Relaxed surfaces of Ni7O8 (Cmmm)

Miller indices refer to the conventional cell with roughly a = 5.8 Å, b = 8.3 Å, c = 5.8 Å. A slab's termination, or an adsorbate's site, needn't be the most stable one. Unless it was free, the lattice is the bulk crystal's, which may come from another functional.

A (010) slab (28 Ni and 32 O atoms, net moment 0.5 μB), relaxed in r2SCAN with the first 30 atoms held:
60
Lattice="5.8309 0 0 0 5.7969 0 0 0 28.7143" pbc="T T F"
Ni 0 0.012 11.141
Ni 2.915 0.012 11.141
O 1.316 1.352 11.139
O 4.515 1.352 11.139
Ni 0 2.91 11.141
O 1.316 4.468 11.143
O 4.515 4.468 11.143
O 0 2.912 13.004
O 2.915 0.02 13.162
Ni 1.456 1.495 13.216
Ni 4.375 1.495 13.216
Ni 1.46 4.337 13.215
Ni 4.371 4.337 13.215
O 0 0.015 13.269
O 2.915 2.92 13.427
Ni 0 0.023 15.29
Ni 2.915 0.023 15.29
O 1.6 1.364 15.288
O 4.231 1.364 15.288
Ni 2.915 2.922 15.29
O 1.6 4.48 15.292
O 4.231 4.48 15.292
O 2.915 2.923 17.153
O 0 0.032 17.311
O 2.915 0.027 17.418
Ni 1.46 1.507 17.365
Ni 4.371 1.507 17.365
Ni 1.456 4.349 17.364
Ni 4.375 4.349 17.364
O 0 2.932 17.575
Ni 2.915 2.872 6.982
Ni 0 5.784 7.007
O 1.603 1.291 7.062
O 4.227 1.291 7.062
O 1.598 4.474 7.075
O 4.233 4.474 7.075
Ni 2.915 5.776 7.072
O 0 0.007 9.039
O 2.915 2.909 8.974
Ni 1.467 1.494 9.056
Ni 4.364 1.494 9.056
Ni 1.465 4.316 9.061
Ni 4.366 4.316 9.061
O 2.915 5.796 9.156
O 0 2.911 9.282
Ni 2.915 0.035 19.437
O 1.313 1.376 19.435
O 4.518 1.376 19.435
Ni 0 2.935 19.443
O 1.313 4.489 19.436
O 4.517 4.489 19.436
Ni 0 0.035 19.46
O 0 2.939 21.331
O 0 0.044 21.533
O 2.915 0.048 21.458
Ni 1.503 1.527 21.462
Ni 4.328 1.527 21.462
Ni 1.503 4.368 21.458
Ni 4.328 4.368 21.458
O 2.915 2.947 21.747

A (101) slab (42 Ni and 48 O atoms), relaxed in r2SCAN:
90
Lattice="8.2221 0 0 0.0165 8.2978 0 0 0 24.6121" pbc="T T F"
O 1.938 0.009 6.931
Ni 0.023 0.014 7.237
O 8.21 1.867 7.205
Ni 1.977 2.088 7.192
O 4.08 2.112 7.187
Ni 6.198 2.153 7.187
Ni 4.088 4.163 7.222
O 5.927 4.159 7.161
Ni 1.98 6.229 7.193
O 4.101 6.194 7.193
Ni 6.212 6.175 7.182
O 8.221 6.458 7.199
Ni 3.885 0.024 7.276
O 6.264 0.006 7.298
O 2.242 4.162 7.304
O 4.284 0.004 9.204
Ni 6.163 0.004 9.204
Ni 0.016 2.083 9.201
Ni 4.084 2.104 9.243
O 6.159 2.115 9.225
O 2.055 2.286 9.219
O 4.137 4.15 9.159
Ni 2.057 4.154 9.226
Ni 6.154 4.152 9.221
O 2.06 6.022 9.222
Ni 0.026 6.223 9.203
Ni 4.098 6.205 9.24
O 6.17 6.187 9.222
O 8.035 0 9.271
O 8.19 4.15 9.401
O 6.111 0.003 11.089
O 1.874 4.147 11.211
Ni 4.105 0 11.274
O 4.11 1.861 11.28
O 8.22 2.017 11.29
Ni 2.077 2.072 11.254
Ni 6.149 2.076 11.298
Ni 8.216 4.149 11.272
O 6.344 4.15 11.313
Ni 2.083 6.227 11.252
Ni 6.154 6.219 11.296
O 8.226 6.281 11.294
O 4.125 6.437 11.273
Ni 8.229 8.297 11.295
O 2.099 8.295 11.456
O 8.215 4.147 13.156
O 2.078 2.128 13.322
Ni 4.149 2.069 13.314
O 6.188 2.284 13.332
Ni 2.086 4.146 13.317
Ni 6.192 4.145 13.337
O 6.19 6.006 13.339
O 2.088 6.162 13.318
Ni 4.16 6.223 13.316
Ni 2.099 8.294 13.34
O 3.97 8.292 13.299
Ni 8.221 2.073 13.358
Ni 8.231 6.216 13.36
O 0.219 8.296 13.401
O 4.188 4.142 13.523
O 2.125 8.293 15.211
O 2.263 4.144 15.341
O 0.021 1.859 15.393
O 4.139 2.03 15.387
Ni 6.214 2.04 15.369
Ni 2.06 2.062 15.411
Ni 4.135 4.141 15.408
O 6.014 4.141 15.408
Ni 2.066 6.219 15.409
Ni 6.217 6.238 15.372
O 4.144 6.256 15.39
O 0.032 6.42 15.39
Ni 0.035 8.288 15.386
Ni 4.16 8.29 15.391
O 6.177 8.293 15.453
O 4.034 4.139 17.314
Ni 6.412 4.121 17.337
O 8.073 8.281 17.308
Ni 4.1 1.992 17.425
O 6.218 2.033 17.425
Ni 0.098 2.057 17.42
O 2.088 2.278 17.407
Ni 2.052 4.131 17.375
O 2.093 5.985 17.413
Ni 0.112 6.213 17.419
O 6.213 6.249 17.419
Ni 4.102 6.268 17.43
Ni 6.227 8.279 17.39
O 4.387 8.284 17.451
O 0.137 4.136 17.681
